Relaxed surfaces of Sc3S4 (C2/m)

Miller indices refer to the conventional cell with roughly a = 12.2 Å, b = 3.7 Å, c = 6.3 Å, beta = 100.0°. A slab's termination, or an adsorbate's site, needn't be the most stable one. Unless it was free, the lattice is the bulk crystal's, which may come from another functional.

A (31-1) slab with O added as an adsorbate (1 O, 12 S and 9 Sc atoms), relaxed in RPBE with the first 14 atoms held:
22
Lattice="7.4845 0 0 3.6174 7.3969 0 0 0 20.3793" pbc="T T F"
S 7.253 0.159 5.799
S 3.525 3.611 6.247
S 3.753 0.038 6.264
S 7.506 3.661 6.304
Sc 5.539 1.913 6.422
Sc 9.266 5.639 6.42
Sc 1.747 1.703 6.48
Sc 3.742 0 8.94
S 5.529 1.893 8.917
Sc 3.697 3.733 8.917
S 9.291 5.588 8.906
S 1.811 1.809 8.973
Sc 7.405 3.664 8.963
S 5.573 5.504 8.963
S 3.877 3.546 11.401
Sc 5.595 5.473 11.541
S 3.514 0.032 11.554
S 7.592 3.717 11.571
Sc 1.635 1.622 12.432
Sc 9.713 4.66 12.786
S 3.925 6.761 12.933
O 2.043 2.985 13.703

A (31-1) slab with O added as an adsorbate (1 O, 12 S and 9 Sc atoms), relaxed in RPBE with the first 14 atoms held:
22
Lattice="7.4845 0 0 3.6174 7.3969 0 0 0 20.3793" pbc="T T F"
S 7.253 0.159 5.799
S 3.525 3.611 6.247
S 3.753 0.038 6.264
S 7.506 3.661 6.304
Sc 5.539 1.913 6.422
Sc 9.266 5.639 6.42
Sc 1.747 1.703 6.48
Sc 3.742 0 8.94
S 5.529 1.893 8.917
Sc 3.697 3.733 8.917
S 9.291 5.588 8.906
S 1.811 1.809 8.973
Sc 7.405 3.664 8.963
S 5.573 5.504 8.963
O 7.509 7.35 10.932
S 3.597 3.627 11.543
Sc 5.428 5.276 11.528
S 7.593 4.083 11.573
Sc 8.921 6.249 11.92
Sc 2.898 1.069 12.242
S 4.255 7.301 12.256
S 7.865 7.252 13.837

A (31-1) slab with O added as an adsorbate (1 O, 12 S and 9 Sc atoms), relaxed in RPBE with the first 14 atoms held:
22
Lattice="7.4845 0 0 3.6174 7.3969 0 0 0 20.3793" pbc="T T F"
S 7.253 0.159 5.799
S 3.525 3.611 6.247
S 3.753 0.038 6.264
S 7.506 3.661 6.304
Sc 5.539 1.913 6.422
Sc 9.266 5.639 6.42
Sc 1.747 1.703 6.48
Sc 3.742 0 8.94
S 5.529 1.893 8.917
Sc 3.697 3.733 8.917
S 9.291 5.588 8.906
S 1.811 1.809 8.973
Sc 7.405 3.664 8.963
S 5.573 5.504 8.963
O 7.266 3.607 10.951
S 7.589 7.285 11.447
S 3.493 3.892 11.568
Sc 6.23 5.21 11.712
Sc 9.723 6.082 12.047
Sc 8.614 2.708 12.076
S 0.497 0.192 12.496
S 8.079 4.659 13.537

A (31-1) slab (12 S and 9 Sc atoms), relaxed in RPBE with the first 14 atoms held:
21
Lattice="7.4845 0 0 3.6174 7.3969 0 0 0 20.3793" pbc="T T F"
S 7.253 0.159 5.799
S 3.525 3.611 6.247
S 3.753 0.038 6.264
S 7.506 3.661 6.304
Sc 5.539 1.913 6.422
Sc 9.266 5.639 6.42
Sc 1.747 1.703 6.48
Sc 3.742 0 8.94
S 5.529 1.893 8.917
Sc 3.697 3.733 8.917
S 9.291 5.588 8.906
S 1.811 1.809 8.973
Sc 7.405 3.664 8.963
S 5.573 5.504 8.963
Sc 9.359 5.681 11.4
Sc 1.837 1.747 11.456
Sc 5.564 5.48 11.455
S 3.601 3.726 11.574
S 7.58 3.776 11.628
S 7.354 7.351 11.61
S 3.849 7.233 12.077

A (31-1) slab with CO added as an adsorbate (1 C, 1 O, 12 S and 9 Sc atoms), relaxed in RPBE with the first 14 atoms held:
23
Lattice="7.4845 0 0 3.6174 7.3969 0 0 0 20.3793" pbc="T T F"
S 7.253 0.159 5.799
S 3.525 3.611 6.247
S 3.753 0.038 6.264
S 7.506 3.661 6.304
Sc 5.539 1.913 6.422
Sc 9.266 5.639 6.42
Sc 1.747 1.703 6.48
Sc 3.742 0 8.94
S 5.529 1.893 8.917
Sc 3.697 3.733 8.917
S 9.291 5.588 8.906
S 1.811 1.809 8.973
Sc 7.405 3.664 8.963
S 5.573 5.504 8.963
Sc 9.356 5.685 11.401
Sc 1.846 1.752 11.548
Sc 5.566 5.48 11.452
S 3.616 3.747 11.551
S 7.567 3.794 11.617
S 7.371 7.342 11.604
S 3.835 7.214 12.06
C 2.074 1.902 13.891
O 2.21 1.953 15.027
